Relaxed structures from a DFT study of these cases:
- an O vacancy with added F near the interface of amorphous HfO2 on amorphous InGaZnO4
- an O vacancy near the interface of amorphous HfO2 on amorphous InGaZnO4

They can include metastable forms and reference structures, such as a clean host or a free molecule. Learned potentials proposed many of the starting structures, and made any amorphous part.

A periodic cell (FGa20Hf40In20O159Zn20, net moment 1 μB), relaxed in r2SCAN:
260
Lattice="11 0 0 0 11 0 0 0 26.3517" pbc="T T T"
O 7.877 1.043 0.039
O 6.064 8.384 0.079
In 1.722 9.303 0.253
O 4.375 5.72 0.436
O 5.166 0.084 0.457
Ga 0.845 4.335 0.727
O 3.447 8.267 0.677
In 9.529 2.163 0.914
O 10.338 5.58 0.88
Zn 5.239 2.024 1.02
O 0.222 7.944 1.11
O 7.606 9.786 1.517
Zn 6.982 7.53 1.615
O 7.177 5.445 1.696
In 4.837 9.582 1.838
O 0.735 10.294 1.838
In 1.869 1.046 1.929
In 9.687 9.583 1.869
O 0.718 2.837 1.978
O 1.834 5.372 1.972
Zn 7.274 0.605 2.079
O 3.649 2.159 2.193
In 3.642 6.603 2.246
O 6.644 2.433 2.336
Ga 8.983 5.523 2.266
O 8.803 7.483 2.277
Ga 0.659 6.777 2.484
O 9.269 0.823 2.623
O 9.213 3.664 2.659
O 5.365 7.768 2.787
O 3.189 10.45 2.834
Zn 2.953 3.775 2.916
Zn 6.2 4.215 2.924
O 1.988 7.839 3.13
O 4.502 4.897 3.442
O 5.838 10.879 3.393
O 10.454 5.945 3.639
Ga 1.595 9.623 3.593
Zn 4.213 0.941 3.727
In 0.1 3.854 3.803
Zn 8.139 2.471 3.879
O 10.357 9.306 3.925
O 1.218 0.633 4.089
O 7.677 6.022 4.508
In 9.137 7.631 4.528
In 10.188 0.396 4.605
O 1.991 4.029 4.586
In 5.796 7.234 4.774
Ga 6.83 10.419 4.848
O 3.676 6.835 4.944
O 6.742 3.326 4.999
O 7.311 8.696 4.969
O 8.157 0.732 5.211
O 10.193 2.647 5.204
O 3.722 1.756 5.388
O 2.063 9.449 5.444
In 3.664 4.816 5.562
Ga 7.272 4.849 5.876
In 2.014 0.65 6.101
Zn 5.403 2.213 6.072
Ga 3.002 8.024 6.13
O 5.967 0.123 6.332
O 5.653 5.645 6.319
O 9.931 7.554 6.479
O 10.962 10.77 6.499
O 4.767 8.495 6.704
Zn 0.403 8.829 6.786
Ga 10.633 3.085 6.95
Ga 7.727 1.02 7.084
O 0.082 4.799 7.426
O 8.344 4.929 7.378
O 1.837 7.462 7.421
Ga 4.876 10.166 7.476
O 0.995 1.954 7.626
O 3.287 4.517 7.593
Ga 9.771 6.13 7.585
O 6.452 2.295 7.691
Zn 5.561 6.992 7.737
O 3.142 10.751 7.714
O 9.184 2.202 7.766
Zn 1.748 5.634 8.093
O 8.453 10.626 8.052
In 10.394 0.426 8.443
O 7.207 7.297 8.693
O 0.599 9.57 8.846
In 7.794 3.51 8.909
O 5.739 10.433 9.059
Zn 2.014 2.302 9.189
Ga 4.199 4.555 9.271
O 4.511 6.47 9.268
O 10.269 6.699 9.332
In 7.569 9.222 9.263
Ga 2.38 10.029 9.262
Zn 5.49 1.419 9.435
O 3.927 2.699 9.579
O 6.089 4.503 10.033
O 3.64 8.929 10.013
O 2.409 5.41 10.135
Ga 10.906 8.357 10.072
O 2.167 0.494 10.308
O 7.17 1.991 10.25
O 10.095 0.961 10.416
Ga 3.155 7.163 10.542
O 9.02 3.995 10.585
In 6.336 6.618 10.55
O 9.283 9.056 10.614
Ga 9.635 5.715 10.774
O 1.328 2.777 10.981
O 1.396 7.912 11.084
O 6.493 8.787 11.11
Ga 4.927 9.872 11.094
In 8.287 0.649 11.315
O 5.084 0.697 11.328
Zn 0.645 0.626 11.559
In 3.402 1.853 11.594
O 8.187 6.449 11.632
Zn 6.766 3.351 11.682
Ga 1.702 4.435 11.655
O 10.991 5.243 11.928
O 4.553 6.771 11.899
O 3.478 3.927 12.198
In 9.864 3.238 12.428
In 8.571 8.451 12.544
O 0.319 9.971 12.583
O 4.236 9.441 12.782
O 7.934 2.177 12.857
Ga 4.477 5.242 12.88
Ga 1.071 8.34 12.963
O 8.09 10.513 13.014
O 10.747 1.553 13.205
O 6.212 4.542 13.153
O 2.638 1.036 13.347
O 10.395 7.515 13.391
Zn 5.519 8.252 13.447
O 2.015 6.702 13.454
O 1.13 3.927 13.617
Zn 7.769 5.805 13.694
O 7.215 7.624 13.862
Zn 10.231 10.709 13.922
O 9.348 4.615 14.007
Hf 0.218 5.751 14.131
Zn 3.309 10.351 14.155
Hf 1.385 2.115 14.457
Hf 7.41 0.962 14.562
O 4.277 5.503 14.724
O 1.894 8.865 14.755
O 5.631 2.202 14.885
Hf 5.674 4.172 15.327
Hf 3.021 7.131 15.259
O 4.729 8.243 15.316
O 8.948 10.855 15.382
O 0.66 0.323 15.535
O 8.367 2.349 15.708
O 6.101 10.837 15.705
O 7.267 5.258 15.824
O 1.653 5.681 15.821
O 2.8 2.593 15.864
O 10.997 2.782 15.911
O 10.198 6.007 15.936
O 3.373 10.78 16.069
Hf 9.267 4.207 16.176
Hf 4.545 1.342 16.47
Hf 9.961 1.122 16.56
Hf 5.872 9.064 16.74
Hf 1.373 9.755 16.685
O 7.605 8.077 16.839
O 5.127 3.745 17.132
O 10.883 8.264 17.103
O 2.486 7.828 17.154
Hf 0.639 6.401 17.446
Hf 1.784 3.318 17.516
O 10.938 4.321 17.647
Hf 7.031 6.242 17.809
O 5.252 7.298 17.818
O 10.495 10.598 17.82
O 8.414 4.605 17.936
O 5.825 1.312 18.041
Hf 9.135 8.811 18.092
O 9.323 1.962 18.298
O 3.422 2.163 18.302
O 2.278 10.226 18.36
O 7.972 10.397 18.529
O 2.144 5.121 18.57
O 5.148 9.775 18.554
O 0.989 1.969 18.698
Hf 3.583 8.405 19
Hf 5.212 3.04 19.102
O 8.224 7.19 19.102
F 6.057 5.061 19.215
Hf 9.863 3.743 19.295
O 10.613 6.105 19.32
Hf 9.698 0.41 19.651
Hf 2.548 0.787 19.683
O 1.656 7.755 19.675
Hf 6.328 0.152 19.753
O 10.002 8.998 19.94
O 6.87 2.444 20.138
O 4.576 1.247 20.379
Hf 1.393 5.765 20.376
O 8.632 4.738 20.514
O 0.563 0.152 20.623
O 4.224 7.358 20.579
O 3.056 9.85 20.604
O 0.429 4.034 20.729
O 9.72 2.171 20.771
O 4.351 3.901 20.769
O 8.117 0.124 20.908
Hf 9.261 6.638 20.893
Hf 0.797 9.096 21.033
O 2.303 2.04 21.353
O 5.979 9.862 21.438
Hf 7.498 3.522 21.712
O 0.132 7.037 21.742
Hf 4.525 5.715 21.824
O 7.917 7.801 21.815
Hf 0.408 2.233 21.872
O 6.479 5.242 22.145
O 2.44 5.866 22.076
Hf 4.125 2.314 22.32
Hf 4.165 9.257 22.289
Hf 7.933 9.746 22.388
O 2.08 8.669 22.6
O 10.079 9.537 22.556
O 4.035 0.218 22.836
O 8.927 5.616 22.848
O 6.134 2.431 22.87
O 5.044 7.396 23.102
O 8.666 2.891 23.247
O 4.089 4.251 23.266
O 0.614 0.798 23.441
O 0.38 3.38 23.519
Hf 7.241 6.711 23.529
Hf 1.468 6.98 23.508
O 8.51 0.086 23.999
O 7.259 8.73 24.087
O 3.231 2.078 24.277
Hf 9.666 4.392 24.346
Hf 10.394 10.407 24.376
O 3.941 9.273 24.52
O 6.111 0.292 24.554
Hf 7.281 1.992 24.59
O 0.04 6.012 24.611
O 2.922 6.356 24.712
O 5.863 5.81 24.84
Hf 4.111 0.246 24.9
O 0.593 8.609 24.889
Hf 1.186 2.042 25.008
Hf 3.995 4.335 25.25
O 8.44 6.33 25.251
Hf 4.565 7.419 25.342
O 8.208 3.602 25.609
O 5.535 3.021 25.714
Hf 7.265 10.014 25.778
O 10.774 0.791 25.902
O 10.723 3.331 25.918
Hf 10.11 7.258 25.9
O 9.285 9.239 25.901
O 2.244 3.671 26.023
O 2.362 0.38 26.117
Zn 6.901 4.91 26.229

A periodic cell (FGa20Hf40In20O159Zn20, charge +1), relaxed in r2SCAN:
260
Lattice="11 0 0 0 11 0 0 0 26.3517" pbc="T T T"
O 7.873 1.041 0.049
O 6.058 8.39 0.09
In 1.717 9.308 0.25
O 4.377 5.72 0.446
O 5.167 0.089 0.466
Ga 0.855 4.337 0.727
O 3.439 8.269 0.682
In 9.526 2.165 0.901
O 10.357 5.594 0.898
Zn 5.236 2.026 1.014
O 0.206 7.961 1.117
O 7.614 9.781 1.524
Zn 6.981 7.526 1.609
O 7.178 5.442 1.692
In 4.836 9.579 1.833
O 0.737 10.3 1.849
In 1.875 1.048 1.922
In 9.69 9.58 1.867
O 0.733 2.844 1.988
O 1.837 5.372 1.983
Zn 7.268 0.602 2.067
O 3.652 2.161 2.2
In 3.634 6.61 2.24
Ga 8.984 5.521 2.264
O 8.794 7.474 2.3
O 6.631 2.431 2.351
Ga 0.647 6.775 2.475
O 9.259 0.844 2.634
O 9.215 3.666 2.658
O 5.363 7.763 2.788
O 3.194 10.451 2.839
Zn 2.947 3.778 2.91
Zn 6.185 4.219 2.899
O 1.976 7.836 3.133
O 5.842 10.875 3.396
O 4.5 4.892 3.46
O 10.454 5.942 3.648
Ga 1.6 9.624 3.586
Zn 4.221 0.943 3.722
In 0.1 3.856 3.799
Zn 8.13 2.465 3.861
O 10.341 9.311 3.929
O 1.222 0.638 4.095
O 7.671 6.014 4.523
In 9.131 7.627 4.526
In 10.189 0.401 4.597
O 1.991 4.022 4.591
In 5.796 7.221 4.767
Ga 6.835 10.409 4.846
O 3.677 6.843 4.94
O 6.753 3.305 5.019
O 7.302 8.684 4.982
O 8.162 0.717 5.22
O 10.198 2.651 5.204
O 3.732 1.754 5.391
O 2.061 9.451 5.441
In 3.649 4.831 5.557
Ga 7.264 4.838 5.883
In 2.018 0.647 6.094
Zn 5.417 2.192 6.067
Ga 3 8.028 6.126
O 5.97 0.115 6.33
O 5.641 5.633 6.317
O 9.924 7.545 6.477
O 10.961 10.767 6.493
O 4.762 8.491 6.707
Zn 0.398 8.823 6.774
Ga 10.635 3.08 6.948
Ga 7.728 1.009 7.085
O 0.075 4.793 7.434
O 8.338 4.921 7.383
O 1.829 7.451 7.404
Ga 4.875 10.163 7.474
O 1 1.95 7.614
O 3.283 4.516 7.58
Ga 9.764 6.125 7.586
O 6.456 2.284 7.694
Zn 5.555 6.986 7.731
O 3.141 10.747 7.706
O 9.187 2.194 7.761
Zn 1.743 5.631 8.095
O 8.451 10.62 8.06
In 10.397 0.414 8.43
O 7.2 7.292 8.684
O 0.598 9.562 8.833
In 7.8 3.495 8.912
O 5.742 10.433 9.05
Zn 2.014 2.3 9.18
Ga 4.198 4.553 9.262
O 4.508 6.461 9.259
O 10.255 6.702 9.328
In 7.559 9.215 9.256
Ga 2.376 10.026 9.258
Zn 5.492 1.418 9.442
O 3.928 2.703 9.567
O 6.097 4.498 10.014
O 3.638 8.926 10.001
O 2.399 5.414 10.117
Ga 10.898 8.361 10.068
O 2.16 0.496 10.291
O 7.179 1.977 10.253
O 10.114 0.952 10.393
In 6.328 6.617 10.548
Ga 3.15 7.162 10.535
O 9.01 3.996 10.589
O 9.274 9.064 10.599
Ga 9.623 5.719 10.773
O 1.333 2.785 10.964
O 1.39 7.916 11.072
O 6.484 8.787 11.091
Ga 4.92 9.87 11.092
O 5.06 0.697 11.312
In 8.331 0.679 11.331
Zn 0.654 0.627 11.56
In 3.391 1.864 11.59
Ga 1.694 4.442 11.645
O 8.179 6.461 11.622
Zn 6.784 3.366 11.678
O 10.985 5.249 11.917
O 4.545 6.77 11.881
O 3.469 3.938 12.187
In 9.875 3.261 12.45
In 8.57 8.464 12.539
O 0.295 9.962 12.562
O 4.232 9.442 12.778
O 7.945 2.196 12.854
Ga 4.469 5.25 12.877
Ga 1.067 8.34 12.957
O 8.047 10.519 12.985
O 6.208 4.555 13.138
O 10.742 1.548 13.18
O 2.615 1.034 13.328
O 2.012 6.702 13.44
O 10.387 7.517 13.379
Zn 5.522 8.276 13.463
O 1.104 3.923 13.605
Zn 7.758 5.818 13.709
O 7.216 7.639 13.855
Zn 10.262 10.707 13.939
O 9.339 4.632 14.005
Hf 0.213 5.76 14.133
Zn 3.303 10.358 14.152
Hf 1.377 2.115 14.46
Hf 7.397 0.964 14.552
O 4.275 5.51 14.718
O 1.887 8.869 14.741
O 5.619 2.204 14.867
Hf 5.669 4.171 15.321
Hf 3.019 7.14 15.253
O 4.727 8.252 15.319
O 8.94 10.856 15.355
O 0.647 0.321 15.519
O 8.348 2.35 15.705
O 6.095 10.841 15.701
O 7.261 5.26 15.819
O 1.648 5.692 15.809
O 2.788 2.599 15.858
O 10.973 2.777 15.895
O 10.193 6.008 15.935
O 3.359 10.792 16.061
Hf 9.259 4.207 16.176
Hf 4.545 1.347 16.467
Hf 9.941 1.122 16.553
Hf 5.875 9.068 16.747
Hf 1.369 9.758 16.687
O 7.606 8.077 16.838
O 5.119 3.732 17.12
O 2.484 7.834 17.146
O 10.882 8.264 17.101
Hf 0.637 6.401 17.444
Hf 1.786 3.318 17.523
O 10.939 4.318 17.639
Hf 7.031 6.246 17.81
O 5.251 7.303 17.819
O 10.495 10.6 17.809
O 8.413 4.609 17.935
O 5.824 1.311 18.038
Hf 9.135 8.81 18.093
O 9.321 1.965 18.292
O 3.42 2.16 18.299
O 2.274 10.227 18.359
O 7.972 10.399 18.521
O 2.145 5.122 18.566
O 5.145 9.779 18.554
O 0.987 1.973 18.704
Hf 3.584 8.404 18.999
Hf 5.21 3.037 19.099
O 8.223 7.192 19.105
F 6.051 5.056 19.204
Hf 9.865 3.745 19.294
O 10.612 6.1 19.318
Hf 9.7 0.411 19.647
Hf 2.549 0.786 19.685
O 1.657 7.753 19.671
Hf 6.329 0.154 19.752
O 10.005 9.002 19.938
O 6.868 2.439 20.136
O 4.575 1.247 20.378
Hf 1.393 5.765 20.375
O 8.633 4.738 20.516
O 0.563 0.154 20.625
O 4.226 7.36 20.581
O 3.053 9.848 20.603
O 0.429 4.033 20.731
O 9.719 2.172 20.767
O 4.356 3.899 20.77
O 8.121 0.121 20.905
Hf 9.261 6.639 20.893
Hf 0.801 9.095 21.029
O 2.304 2.04 21.356
O 5.98 9.864 21.44
Hf 7.496 3.52 21.707
O 0.134 7.038 21.74
Hf 4.528 5.715 21.822
O 7.916 7.802 21.817
Hf 0.408 2.231 21.868
O 6.481 5.242 22.147
O 2.442 5.864 22.075
Hf 4.126 2.314 22.319
Hf 4.166 9.256 22.287
Hf 7.93 9.746 22.387
O 2.081 8.669 22.601
O 10.076 9.538 22.561
O 4.035 0.218 22.838
O 6.136 2.428 22.874
O 8.931 5.623 22.853
O 5.043 7.397 23.105
O 8.667 2.893 23.242
O 4.091 4.251 23.267
O 0.616 0.799 23.445
O 0.381 3.377 23.521
Hf 7.242 6.711 23.529
Hf 1.472 6.978 23.504
O 8.508 0.093 24.004
O 7.26 8.73 24.093
O 3.234 2.079 24.284
Hf 9.672 4.39 24.338
Hf 10.394 10.41 24.372
O 3.938 9.273 24.525
O 6.11 0.29 24.56
Hf 7.287 1.986 24.584
O 0.044 6.011 24.613
O 2.923 6.355 24.717
O 5.863 5.812 24.845
Hf 4.112 0.245 24.899
O 0.594 8.611 24.891
Hf 1.189 2.047 25.007
Hf 3.999 4.336 25.249
O 8.443 6.329 25.261
Hf 4.564 7.42 25.339
O 8.221 3.591 25.612
O 5.543 3.03 25.721
Hf 7.267 10.011 25.778
O 10.775 0.798 25.909
O 10.731 3.34 25.925
Hf 10.113 7.26 25.893
O 9.287 9.241 25.902
O 2.253 3.669 26.031
O 2.364 0.38 26.126
Zn 6.908 4.901 26.22

A periodic cell (FGa20Hf40In20O159Zn20, charge +1), relaxed in r2SCAN:
260
Lattice="11 0 0 0 11 0 0 0 26.3517" pbc="T T T"
O 7.913 1.044 0.033
O 6.104 8.411 0.06
In 1.74 9.365 0.242
O 4.393 5.754 0.437
O 5.187 0.125 0.484
Ga 0.886 4.388 0.723
O 3.458 8.315 0.693
In 9.528 2.233 0.886
O 10.402 5.659 0.929
Zn 5.253 2.072 1.009
O 0.215 8.025 1.113
O 7.632 9.802 1.534
Zn 6.999 7.546 1.599
O 7.202 5.466 1.675
O 0.754 10.35 1.844
In 1.893 1.09 1.941
In 4.849 9.616 1.85
In 9.708 9.625 1.868
O 0.765 2.89 1.989
O 1.865 5.411 1.986
Zn 7.287 0.63 2.059
O 3.682 2.19 2.214
In 3.647 6.642 2.239
O 6.67 2.467 2.327
Ga 9.002 5.553 2.265
O 8.807 7.501 2.31
Ga 0.646 6.804 2.457
O 9.273 0.89 2.635
O 9.238 3.702 2.66
O 5.381 7.79 2.782
Zn 2.963 3.817 2.893
Zn 6.203 4.247 2.87
O 3.204 10.48 2.854
O 1.978 7.864 3.125
O 5.86 10.911 3.398
O 4.529 4.915 3.455
Ga 1.606 9.647 3.589
Zn 4.232 0.971 3.737
O 10.474 5.972 3.66
In 0.115 3.884 3.808
Zn 8.152 2.484 3.854
O 10.355 9.335 3.929
O 1.232 0.652 4.112
O 7.682 6.013 4.528
In 9.144 7.641 4.527
In 10.199 0.419 4.607
O 2.013 4.031 4.585
In 5.807 7.215 4.76
Ga 6.847 10.412 4.841
O 3.685 6.843 4.928
O 6.771 3.286 5.034
O 7.308 8.685 4.979
O 8.175 0.708 5.232
O 10.203 2.663 5.203
O 3.738 1.751 5.418
O 2.068 9.453 5.447
In 3.667 4.827 5.557
Ga 7.273 4.829 5.883
In 2.026 0.635 6.114
Zn 5.43 2.185 6.081
Ga 3.005 8.022 6.119
O 5.976 0.102 6.33
O 5.647 5.623 6.312
O 9.92 7.54 6.489
O 10.964 10.759 6.506
O 4.767 8.472 6.712
Zn 0.402 8.814 6.778
Ga 10.628 3.066 6.957
Ga 7.734 0.989 7.093
O 0.08 4.781 7.42
O 8.337 4.897 7.394
O 1.836 7.434 7.396
Ga 4.885 10.146 7.472
O 0.995 1.936 7.626
O 3.297 4.495 7.583
Ga 9.762 6.104 7.58
O 6.457 2.255 7.717
Zn 5.544 6.96 7.74
O 3.148 10.718 7.727
O 9.188 2.174 7.776
Zn 1.754 5.61 8.079
O 8.453 10.601 8.075
In 10.397 0.395 8.449
O 7.188 7.251 8.699
O 0.605 9.536 8.84
In 7.78 3.47 8.932
O 5.747 10.399 9.052
Zn 2.005 2.268 9.193
In 7.557 9.177 9.245
Ga 4.184 4.521 9.283
O 4.502 6.433 9.269
O 10.254 6.662 9.328
Ga 2.392 9.983 9.275
Zn 5.482 1.366 9.456
O 3.923 2.659 9.577
O 6.081 4.462 10.065
O 2.407 5.356 10.123
Ga 10.897 8.319 10.053
O 3.638 8.89 10.063
O 2.141 0.453 10.303
O 7.146 1.962 10.286
O 10.081 0.918 10.422
O 9.036 3.944 10.572
In 6.308 6.587 10.573
Ga 3.152 7.107 10.568
O 9.274 9.017 10.589
Ga 9.631 5.672 10.77
O 1.326 2.737 10.98
O 1.38 7.863 11.063
O 6.509 8.752 11.098
Ga 4.933 9.798 11.157
O 5.049 0.631 11.343
In 8.28 0.636 11.339
Zn 0.629 0.552 11.566
In 3.379 1.816 11.585
O 8.171 6.386 11.621
Zn 6.715 3.331 11.731
Ga 1.705 4.394 11.657
O 10.992 5.193 11.912
O 4.535 6.687 11.896
O 3.474 3.881 12.213
In 9.864 3.197 12.419
In 8.546 8.405 12.509
O 0.286 9.905 12.585
O 7.873 2.138 12.89
Ga 4.451 5.199 12.943
Ga 1.038 8.259 12.945
O 4.286 9.363 12.855
O 8.06 10.473 12.999
O 10.706 1.495 13.196
O 2.598 0.964 13.316
O 6.17 4.484 13.258
O 2.017 6.64 13.422
O 10.366 7.445 13.361
O 1.107 3.85 13.604
Zn 7.764 5.744 13.699
Zn 5.559 8.287 13.686
O 7.243 7.575 13.854
Zn 10.178 10.646 13.92
O 9.35 4.537 13.992
Hf 0.204 5.692 14.114
Zn 3.207 10.268 14.108
Hf 1.358 2.044 14.44
Hf 7.343 0.944 14.579
O 1.847 8.794 14.731
O 4.245 5.462 14.796
O 5.57 2.25 15.103
Hf 3.003 7.127 15.292
O 8.851 10.832 15.364
O 0.574 0.249 15.513
Hf 5.64 4.207 15.492
O 4.765 8.16 15.498
O 5.977 10.777 15.642
O 8.331 2.314 15.721
O 2.799 2.537 15.842
O 7.316 5.221 15.753
O 1.597 5.666 15.763
O 0.011 2.73 15.923
O 10.14 5.939 15.909
O 3.204 10.681 16.019
Hf 9.199 4.168 16.195
Hf 4.43 1.145 16.46
Hf 9.899 1.089 16.537
Hf 1.319 9.676 16.686
O 7.645 7.845 16.767
Hf 6.009 9.097 16.913
O 10.822 8.202 17.088
O 2.447 7.793 17.165
Hf 0.544 6.306 17.406
Hf 1.649 3.229 17.466
O 5.496 4.393 17.52
O 10.777 4.238 17.663
Hf 7.009 6.204 17.757
O 10.344 10.539 17.772
O 5.865 1.397 17.916
O 8.31 4.559 17.985
O 5.344 7.402 18.071
Hf 9.095 8.706 18.119
O 3.45 2.205 18.225
O 7.531 10.028 18.22
O 9.32 1.895 18.312
O 1.961 5.016 18.387
O 4.922 9.978 18.447
O 2.16 10.213 18.377
O 0.97 1.833 18.678
Hf 5.235 2.963 19.048
O 8.201 7.115 19.137
Hf 3.615 8.449 19.059
O 10.639 6.149 19.332
Hf 9.767 3.695 19.359
Hf 9.99 0.404 19.648
Hf 6.4 0.178 19.663
Hf 2.606 0.761 19.686
O 1.771 7.746 19.749
O 10.097 9.09 19.876
O 6.968 2.346 20.018
F 3.628 5.567 19.957
O 4.607 1.254 20.314
Hf 1.494 5.754 20.327
O 8.578 4.709 20.599
O 3.056 9.923 20.617
O 8.259 10.992 20.599
O 0.73 0.196 20.718
O 0.415 4.067 20.696
O 9.847 2.112 20.79
O 4.399 7.762 20.794
O 5.093 3.847 20.905
Hf 9.292 6.621 20.945
Hf 0.877 9.09 21.064
O 2.414 2.223 21.244
O 6.063 10.045 21.432
Hf 7.177 3.6 21.642
O 0.181 7.094 21.734
Hf 4.529 5.844 21.818
O 7.984 7.903 21.779
Hf 0.515 2.293 21.858
O 6.522 5.485 22.141
O 2.44 5.903 22.119
Hf 4.175 2.302 22.341
Hf 4.231 9.286 22.29
Hf 7.997 9.835 22.305
O 10.15 9.63 22.52
O 2.148 8.705 22.628
O 4.045 0.285 22.844
O 6.139 2.337 22.905
O 9.017 5.819 22.892
O 8.515 3.135 23.174
O 4.129 4.297 23.204
O 5.068 7.473 23.182
O 0.711 0.86 23.45
O 0.355 3.418 23.51
Hf 1.486 7.016 23.516
Hf 7.287 6.826 23.555
O 8.58 0.251 23.891
O 7.35 8.846 24.043
O 3.284 2.159 24.291
Hf 9.668 4.442 24.31
Hf 10.429 10.489 24.345
O 6.148 0.313 24.581
Hf 7.354 2.006 24.563
O 0.072 6.054 24.642
O 3.965 9.334 24.56
O 2.948 6.378 24.715
O 5.902 5.846 24.842
Hf 4.148 0.291 24.916
O 0.612 8.675 24.885
Hf 1.217 2.107 25.024
Hf 4.029 4.373 25.207
O 8.459 6.363 25.3
Hf 4.576 7.446 25.357
O 5.581 3.083 25.719
O 8.29 3.58 25.651
Hf 7.287 10.041 25.785
O 10.793 0.865 25.889
O 10.767 3.411 25.918
Hf 10.133 7.316 25.89
O 9.309 9.315 25.872
O 2.291 3.722 26.028
O 2.389 0.45 26.133
Zn 6.932 4.899 26.204
